Relaxed surfaces of Ta5Ti2Mo2Hg2B16 (R-3m)

Miller indices refer to the conventional cell with roughly a = 3.1 Å, c = 99.8 Å. A slab's termination, or an adsorbate's site, needn't be the most stable one. Unless it was free, the lattice is the bulk crystal's, which may come from another functional.

A (0001) slab (16 B, 2 Hg, 2 Mo, 5 Ta and 2 Ti atoms), relaxed in r2SCAN:
27
Lattice="3.0865 0 0 -1.5432 2.6729 0 0 0 45.3199" pbc="T T F"
Hg 0 0 7.447
Mo 0 1.782 9.827
B 0 0 11.21
B 1.543 0.891 11.218
Ta 0 1.782 12.862
B 0 0 14.538
B 1.543 0.891 14.538
Ti 0 1.782 16.128
B 0 0 17.694
B 1.543 0.891 17.693
Ta 0 1.782 19.369
B 0 0 21.006
B 1.543 0.891 21.006
Ta 0 1.782 22.66
B 0 0 24.314
B 1.543 0.891 24.314
Ta 0 1.782 25.951
B 0 0 27.626
B 1.543 0.891 27.626
Ti 0 1.782 29.192
B 0 0 30.782
B 1.543 0.891 30.782
Ta 0 1.782 32.458
B 0 0 34.101
B 1.543 0.891 34.11
Mo 0 1.782 35.493
Hg 1.543 0.891 37.873

A (0001) slab with O added as an adsorbate (48 B, 6 Hg, 6 Mo, 1 O, 15 Ta and 6 Ti atoms), relaxed in r2SCAN with the first 75 atoms held:
82
Lattice="0 5.3459 0 -4.6297 2.6729 0 0 0 45.3199" pbc="T T F"
Hg 0 0 6.197
Hg -1.543 2.673 6.197
Hg -3.086 5.346 6.197
Mo -3.086 1.782 8.577
Mo 0 1.782 8.577
Mo -1.543 4.455 8.577
B 0 0 9.96
B -1.543 0.891 9.968
B -1.543 2.673 9.96
B -3.086 3.564 9.968
B 0 3.564 9.968
B -3.086 5.346 9.96
Ta -3.086 1.782 11.612
Ta 0 1.782 11.612
Ta -1.543 4.455 11.612
B 0 0 13.288
B -1.543 0.891 13.288
B -1.543 2.673 13.288
B -3.086 3.564 13.288
B 0 3.564 13.288
B -3.086 5.346 13.288
Ti -3.086 1.782 14.878
Ti 0 1.782 14.878
Ti -1.543 4.455 14.878
B 0 0 16.444
B -1.543 0.891 16.443
B -1.543 2.673 16.444
B -3.086 3.564 16.443
B 0 3.564 16.443
B -3.086 5.346 16.444
Ta -3.086 1.782 18.119
Ta 0 1.782 18.119
Ta -1.543 4.455 18.119
B 0 0 19.756
B -1.543 0.891 19.756
B -1.543 2.673 19.756
B -3.086 3.564 19.756
B 0 3.564 19.756
B -3.086 5.346 19.756
Ta -3.086 1.782 21.41
Ta 0 1.782 21.41
Ta -1.543 4.455 21.41
B 0 0 23.064
B -1.543 0.891 23.064
B -1.543 2.673 23.064
B -3.086 3.564 23.064
B 0 3.564 23.064
B -3.086 5.346 23.064
Ta -3.086 1.782 24.701
Ta 0 1.782 24.701
Ta -1.543 4.455 24.701
B 0 0 26.376
B -1.543 0.891 26.376
B -1.543 2.673 26.376
B -3.086 3.564 26.376
B 0 3.564 26.376
B -3.086 5.346 26.376
Ti -3.086 1.782 27.942
Ti 0 1.782 27.942
Ti -1.543 4.455 27.942
B 0 0 29.532
B -1.543 0.891 29.532
B -1.543 2.673 29.532
B -3.086 3.564 29.532
B 0 3.564 29.532
B -3.086 5.346 29.532
Ta -3.086 1.782 31.208
Ta 0 1.782 31.208
Ta -1.543 4.455 31.208
B 0 0 32.851
B -1.543 0.891 32.86
B -1.543 2.673 32.851
B -3.086 3.564 32.86
B 0 3.564 32.86
B -3.086 5.346 32.851
Mo -3.086 1.782 34.203
Mo 0 1.782 34.27
Mo -1.543 4.455 34.27
Hg -1.507 0.87 36.617
Hg -0.037 3.543 36.617
Hg -3.086 3.606 36.617
O -3.086 1.782 37.894

A (0001) slab with O added as an adsorbate (48 B, 6 Hg, 6 Mo, 1 O, 15 Ta and 6 Ti atoms), relaxed in r2SCAN with the first 75 atoms held:
82
Lattice="0 5.3459 0 -4.6297 2.6729 0 0 0 45.3199" pbc="T T F"
Hg 0 0 6.197
Hg -1.543 2.673 6.197
Hg -3.086 5.346 6.197
Mo -3.086 1.782 8.577
Mo 0 1.782 8.577
Mo -1.543 4.455 8.577
B 0 0 9.96
B -1.543 0.891 9.968
B -1.543 2.673 9.96
B -3.086 3.564 9.968
B 0 3.564 9.968
B -3.086 5.346 9.96
Ta -3.086 1.782 11.612
Ta 0 1.782 11.612
Ta -1.543 4.455 11.612
B 0 0 13.288
B -1.543 0.891 13.288
B -1.543 2.673 13.288
B -3.086 3.564 13.288
B 0 3.564 13.288
B -3.086 5.346 13.288
Ti -3.086 1.782 14.878
Ti 0 1.782 14.878
Ti -1.543 4.455 14.878
B 0 0 16.444
B -1.543 0.891 16.443
B -1.543 2.673 16.444
B -3.086 3.564 16.443
B 0 3.564 16.443
B -3.086 5.346 16.444
Ta -3.086 1.782 18.119
Ta 0 1.782 18.119
Ta -1.543 4.455 18.119
B 0 0 19.756
B -1.543 0.891 19.756
B -1.543 2.673 19.756
B -3.086 3.564 19.756
B 0 3.564 19.756
B -3.086 5.346 19.756
Ta -3.086 1.782 21.41
Ta 0 1.782 21.41
Ta -1.543 4.455 21.41
B 0 0 23.064
B -1.543 0.891 23.064
B -1.543 2.673 23.064
B -3.086 3.564 23.064
B 0 3.564 23.064
B -3.086 5.346 23.064
Ta -3.086 1.782 24.701
Ta 0 1.782 24.701
Ta -1.543 4.455 24.701
B 0 0 26.376
B -1.543 0.891 26.376
B -1.543 2.673 26.376
B -3.086 3.564 26.376
B 0 3.564 26.376
B -3.086 5.346 26.376
Ti -3.086 1.782 27.942
Ti 0 1.782 27.942
Ti -1.543 4.455 27.942
B 0 0 29.532
B -1.543 0.891 29.532
B -1.543 2.673 29.532
B -3.086 3.564 29.532
B 0 3.564 29.532
B -3.086 5.346 29.532
Ta -3.086 1.782 31.208
Ta 0 1.782 31.208
Ta -1.543 4.455 31.208
B 0 0 32.851
B -1.543 0.891 32.86
B -1.543 2.673 32.851
B -3.086 3.564 32.86
B 0 3.564 32.86
B -3.086 5.346 32.851
Mo -3.081 1.779 34.251
Mo 0 1.788 34.25
Mo -1.548 4.452 34.25
Hg -1.585 0.915 36.602
Hg -3.039 3.589 36.601
Hg -4.628 6.184 36.601
O -4.626 2.671 37.862

A (0001) slab (48 B, 6 Hg, 6 Mo, 15 Ta and 6 Ti atoms), relaxed in HSE06+D4 with the first 75 atoms held:
81
Lattice="0 5.3459 0 -4.6297 2.6729 0 0 0 45.3199" pbc="T T F"
Hg 0 0 6.197
Hg -1.543 2.673 6.197
Hg -3.086 5.346 6.197
Mo -3.086 1.782 8.577
Mo 0 1.782 8.577
Mo -1.543 4.455 8.577
B 0 0 9.96
B -1.543 0.891 9.968
B -1.543 2.673 9.96
B -3.086 3.564 9.968
B 0 3.564 9.968
B -3.086 5.346 9.96
Ta -3.086 1.782 11.612
Ta 0 1.782 11.612
Ta -1.543 4.455 11.612
B 0 0 13.288
B -1.543 0.891 13.288
B -1.543 2.673 13.288
B -3.086 3.564 13.288
B 0 3.564 13.288
B -3.086 5.346 13.288
Ti -3.086 1.782 14.878
Ti 0 1.782 14.878
Ti -1.543 4.455 14.878
B 0 0 16.444
B -1.543 0.891 16.443
B -1.543 2.673 16.444
B -3.086 3.564 16.443
B 0 3.564 16.443
B -3.086 5.346 16.444
Ta -3.086 1.782 18.119
Ta 0 1.782 18.119
Ta -1.543 4.455 18.119
B 0 0 19.756
B -1.543 0.891 19.756
B -1.543 2.673 19.756
B -3.086 3.564 19.756
B 0 3.564 19.756
B -3.086 5.346 19.756
Ta -3.086 1.782 21.41
Ta 0 1.782 21.41
Ta -1.543 4.455 21.41
B 0 0 23.064
B -1.543 0.891 23.064
B -1.543 2.673 23.064
B -3.086 3.564 23.064
B 0 3.564 23.064
B -3.086 5.346 23.064
Ta -3.086 1.782 24.701
Ta 0 1.782 24.701
Ta -1.543 4.455 24.701
B 0 0 26.376
B -1.543 0.891 26.376
B -1.543 2.673 26.376
B -3.086 3.564 26.376
B 0 3.564 26.376
B -3.086 5.346 26.376
Ti -3.086 1.782 27.942
Ti 0 1.782 27.942
Ti -1.543 4.455 27.942
B 0 0 29.532
B -1.543 0.891 29.532
B -1.543 2.673 29.532
B -3.086 3.564 29.532
B 0 3.564 29.532
B -3.086 5.346 29.532
Ta -3.086 1.782 31.208
Ta 0 1.782 31.208
Ta -1.543 4.455 31.208
B 0 0 32.851
B -1.543 0.891 32.86
B -1.543 2.673 32.851
B -3.086 3.564 32.86
B 0 3.564 32.86
B -3.086 5.346 32.851
Mo -3.086 1.782 34.195
Mo 0 1.782 34.195
Mo -1.543 4.455 34.195
Hg -1.543 0.891 36.541
Hg -3.086 3.564 36.541
Hg 0 3.564 36.541

A (0001) slab with O added as an adsorbate (48 B, 6 Hg, 6 Mo, 1 O, 15 Ta and 6 Ti atoms), relaxed in HSE06+D4 with the first 75 atoms held:
82
Lattice="0 5.3459 0 -4.6297 2.6729 0 0 0 45.3199" pbc="T T F"
Hg 0 0 6.197
Hg -1.543 2.673 6.197
Hg -3.086 5.346 6.197
Mo -3.086 1.782 8.577
Mo 0 1.782 8.577
Mo -1.543 4.455 8.577
B 0 0 9.96
B -1.543 0.891 9.968
B -1.543 2.673 9.96
B -3.086 3.564 9.968
B 0 3.564 9.968
B -3.086 5.346 9.96
Ta -3.086 1.782 11.612
Ta 0 1.782 11.612
Ta -1.543 4.455 11.612
B 0 0 13.288
B -1.543 0.891 13.288
B -1.543 2.673 13.288
B -3.086 3.564 13.288
B 0 3.564 13.288
B -3.086 5.346 13.288
Ti -3.086 1.782 14.878
Ti 0 1.782 14.878
Ti -1.543 4.455 14.878
B 0 0 16.444
B -1.543 0.891 16.443
B -1.543 2.673 16.444
B -3.086 3.564 16.443
B 0 3.564 16.443
B -3.086 5.346 16.444
Ta -3.086 1.782 18.119
Ta 0 1.782 18.119
Ta -1.543 4.455 18.119
B 0 0 19.756
B -1.543 0.891 19.756
B -1.543 2.673 19.756
B -3.086 3.564 19.756
B 0 3.564 19.756
B -3.086 5.346 19.756
Ta -3.086 1.782 21.41
Ta 0 1.782 21.41
Ta -1.543 4.455 21.41
B 0 0 23.064
B -1.543 0.891 23.064
B -1.543 2.673 23.064
B -3.086 3.564 23.064
B 0 3.564 23.064
B -3.086 5.346 23.064
Ta -3.086 1.782 24.701
Ta 0 1.782 24.701
Ta -1.543 4.455 24.701
B 0 0 26.376
B -1.543 0.891 26.376
B -1.543 2.673 26.376
B -3.086 3.564 26.376
B 0 3.564 26.376
B -3.086 5.346 26.376
Ti -3.086 1.782 27.942
Ti 0 1.782 27.942
Ti -1.543 4.455 27.942
B 0 0 29.532
B -1.543 0.891 29.532
B -1.543 2.673 29.532
B -3.086 3.564 29.532
B 0 3.564 29.532
B -3.086 5.346 29.532
Ta -3.086 1.782 31.208
Ta 0 1.782 31.208
Ta -1.543 4.455 31.208
B 0 0 32.851
B -1.543 0.891 32.86
B -1.543 2.673 32.851
B -3.086 3.564 32.86
B 0 3.564 32.86
B -3.086 5.346 32.851
Mo -3.086 1.782 34.147
Mo 0 1.782 34.218
Mo -1.543 4.455 34.218
Hg -1.52 0.878 36.525
Hg -3.086 3.59 36.525
Hg -0.023 3.551 36.525
O -3.086 1.782 37.793

A (0001) slab with O added as an adsorbate (48 B, 6 Hg, 6 Mo, 1 O, 15 Ta and 6 Ti atoms), relaxed in HSE06+D4 with the first 75 atoms held:
82
Lattice="0 5.3459 0 -4.6297 2.6729 0 0 0 45.3199" pbc="T T F"
Hg 0 0 6.197
Hg -1.543 2.673 6.197
Hg -3.086 5.346 6.197
Mo -3.086 1.782 8.577
Mo 0 1.782 8.577
Mo -1.543 4.455 8.577
B 0 0 9.96
B -1.543 0.891 9.968
B -1.543 2.673 9.96
B -3.086 3.564 9.968
B 0 3.564 9.968
B -3.086 5.346 9.96
Ta -3.086 1.782 11.612
Ta 0 1.782 11.612
Ta -1.543 4.455 11.612
B 0 0 13.288
B -1.543 0.891 13.288
B -1.543 2.673 13.288
B -3.086 3.564 13.288
B 0 3.564 13.288
B -3.086 5.346 13.288
Ti -3.086 1.782 14.878
Ti 0 1.782 14.878
Ti -1.543 4.455 14.878
B 0 0 16.444
B -1.543 0.891 16.443
B -1.543 2.673 16.444
B -3.086 3.564 16.443
B 0 3.564 16.443
B -3.086 5.346 16.444
Ta -3.086 1.782 18.119
Ta 0 1.782 18.119
Ta -1.543 4.455 18.119
B 0 0 19.756
B -1.543 0.891 19.756
B -1.543 2.673 19.756
B -3.086 3.564 19.756
B 0 3.564 19.756
B -3.086 5.346 19.756
Ta -3.086 1.782 21.41
Ta 0 1.782 21.41
Ta -1.543 4.455 21.41
B 0 0 23.064
B -1.543 0.891 23.064
B -1.543 2.673 23.064
B -3.086 3.564 23.064
B 0 3.564 23.064
B -3.086 5.346 23.064
Ta -3.086 1.782 24.701
Ta 0 1.782 24.701
Ta -1.543 4.455 24.701
B 0 0 26.376
B -1.543 0.891 26.376
B -1.543 2.673 26.376
B -3.086 3.564 26.376
B 0 3.564 26.376
B -3.086 5.346 26.376
Ti -3.086 1.782 27.942
Ti 0 1.782 27.942
Ti -1.543 4.455 27.942
B 0 0 29.532
B -1.543 0.891 29.532
B -1.543 2.673 29.532
B -3.086 3.564 29.532
B 0 3.564 29.532
B -3.086 5.346 29.532
Ta -3.086 1.782 31.208
Ta 0 1.782 31.208
Ta -1.543 4.455 31.208
B 0 0 32.851
B -1.543 0.891 32.86
B -1.543 2.673 32.851
B -3.086 3.564 32.86
B 0 3.564 32.86
B -3.086 5.346 32.851
Mo -3.083 1.78 34.201
Mo 0 1.786 34.2
Mo -1.547 4.453 34.2
Hg -1.573 0.908 36.524
Hg 0 3.529 36.524
Hg -3.056 3.581 36.524
O 0 0 37.782
